Relaxed structures: Pnma NiGe(011) on Pmc21 AlInN2(110) [wurtzite (10-10)]

1 cell of NiGe(011) on 1 of AlInN2(110), with [100] along [001]; the film is strained by +1.0% and −1.2% in the plane and −0.2% along its normal. The learned potential PET-MAD placed the film on the substrate, for up to three pairs of terminations. DFT then relaxed up to 6 Å on each side of the interface, with the rest of the substrate held and the rest of the film rigid, and the same atoms of each slab alone.

The interface (14 Al, 16 Ge, 14 In, 28 N and 16 Ni atoms), relaxed in r2SCAN+rVV10:
88
Lattice="5.3682 0 0 0 6.6342 0 0 0 44.8" pbc="T T F"
N 4.524 0.825 7.252
In 2.784 4.369 7.29
N 4.824 4.432 7.266
Al 2.799 0.988 7.561
N 1.851 6.121 7.991
In 5.324 2.567 8.051
Al 5.327 6.021 8.061
N 2.12 2.564 8.226
N 4.867 6.08 9.986
N 4.568 2.471 10.111
Al 2.7 2.615 10.097
In 2.69 5.978 10.052
N 1.886 1.12 10.884
Al 5.367 1.007 10.964
In 5.346 4.237 10.985
N 2.163 4.17 11.056
N 4.87 1.065 12.821
In 2.688 0.996 12.86
Al 2.695 4.236 12.905
N 4.572 4.103 12.98
N 1.888 2.763 13.745
Al 0.011 2.63 13.821
N 2.185 5.801 13.904
In 0.004 5.87 13.865
In 2.688 2.626 15.716
N 4.87 2.695 15.677
N 4.572 5.733 15.836
Al 2.695 5.865 15.76
N 1.888 4.392 16.601
In 0.004 0.865 16.721
Al 0.011 4.26 16.677
N 2.185 0.796 16.76
N 4.87 4.324 18.532
Al 2.695 0.861 18.616
In 2.688 4.255 18.572
N 4.572 0.728 18.692
Al 0.011 5.889 19.532
N 1.888 6.022 19.457
N 2.185 2.426 19.616
In 0.004 2.495 19.577
In 2.681 5.874 21.429
N 4.861 5.94 21.387
Al 2.697 2.48 21.451
N 4.577 2.372 21.554
N 1.882 1.017 22.298
Al 0.004 0.874 22.371
N 2.173 4.024 22.447
In 5.358 4.14 22.48
N 4.845 0.917 24.21
In 2.678 0.903 24.258
Al 2.675 4.092 24.272
N 4.553 4.013 24.474
N 2.101 5.664 25.11
Al 5.295 2.458 25.209
N 1.821 2.654 25.224
In 5.345 5.817 25.567
Ge 2.92 5.749 26.865
Ge 2.478 2.564 27.014
Ni 4.255 1.107 27.552
Ni 4.248 3.92 27.7
Ni 1.536 0.562 27.973
Ni 1.595 4.448 28.275
Ge 0.397 2.488 28.78
Ge 5.214 5.883 28.862
Ge 2.744 0.948 29.878
Ge 3.287 4.281 29.9
Ni 1.556 5.672 30.678
Ni 4.331 2.344 30.764
Ni 1.605 2.918 30.893
Ni 4.266 6.209 31.073
Ge 0.601 0.975 31.833
Ge 5.346 4.272 31.86
Ge 3.241 2.653 32.817
Ge 2.617 5.969 32.817
Ni 4.285 0.708 33.648
Ni 1.575 4.025 33.648
Ni 1.647 1.267 33.973
Ni 4.214 4.584 33.975
Ge 5.321 2.639 34.739
Ge 0.539 5.957 34.74
Ge 3.253 1.083 35.841
Ge 2.607 4.399 35.843
Ni 1.505 2.426 36.535
Ni 4.356 5.744 36.536
Ni 4.303 3.082 36.767
Ni 1.56 6.399 36.767
Ge 5.226 1.091 37.617
Ge 0.637 4.409 37.616

The strained slab of Pnma NiGe(011) alone (16 Ge and 16 Ni atoms), relaxed in r2SCAN+rVV10:
32
Lattice="5.3682 0 0 0 6.6342 0 0 0 24" pbc="T T F"
Ge 2.512 2.498 6.632
Ge 3.296 5.816 6.635
Ni 1.607 0.511 7.557
Ni 4.2 3.826 7.559
Ni 4.157 1.177 7.78
Ni 1.651 4.494 7.777
Ge 0.545 2.519 8.458
Ge 5.264 5.835 8.458
Ge 2.613 0.948 9.576
Ge 3.192 4.265 9.576
Ni 4.295 2.321 10.371
Ni 1.51 5.638 10.372
Ni 1.572 2.886 10.667
Ni 4.233 6.202 10.663
Ge 0.535 0.937 11.512
Ge 5.269 4.255 11.512
Ge 3.215 2.613 12.475
Ge 2.591 5.929 12.474
Ni 4.258 0.668 13.305
Ni 1.548 3.985 13.305
Ni 1.621 1.227 13.63
Ni 4.188 4.544 13.632
Ge 5.294 2.599 14.397
Ge 0.513 5.917 14.398
Ge 3.227 1.042 15.498
Ge 2.581 4.359 15.5
Ni 1.478 2.386 16.192
Ni 4.33 5.704 16.193
Ni 4.277 3.042 16.424
Ni 1.534 6.359 16.425
Ge 5.199 1.051 17.275
Ge 0.61 4.369 17.274
